Relaxed crystal structures

Y5Pd2 (C2/c), relaxed in r2SCAN:
{"group": "C2/c", "cell": {"a": 16.809, "b": 6.553, "c": 7.047, "beta": 96.56}, "sites": [["Y", "4e", 0, 0.0676, 0.25], ["Y", "8f", 0.0958, 0.3906, 0.925], ["Y", "8f", 0.2185, 0.064, 0.3122], ["Pd", "8f", 0.1104, 0.2024, 0.5689]]}

Mn5Al (P-3m1), relaxed in r2SCAN:
{"group": "P-3m1", "cell": {"a": 4.339, "c": 5.329}, "sites": [["Al", "1a", 0, 0, 0], ["Mn", "1b", 0, 0, 0.5], ["Mn", "2d", "1/3", "2/3", 0.1998], ["Mn", "2d", "1/3", "2/3", 0.7043]]}

FeGe2 (I4/mcm), relaxed in PBEsol:
{"group": "I4/mcm", "cell": {"a": 5.816, "c": 4.872}, "sites": [["Fe", "4a", 0, 0, 0.25], ["Ge", "8h", 0.1565, 0.6565, 0]]}
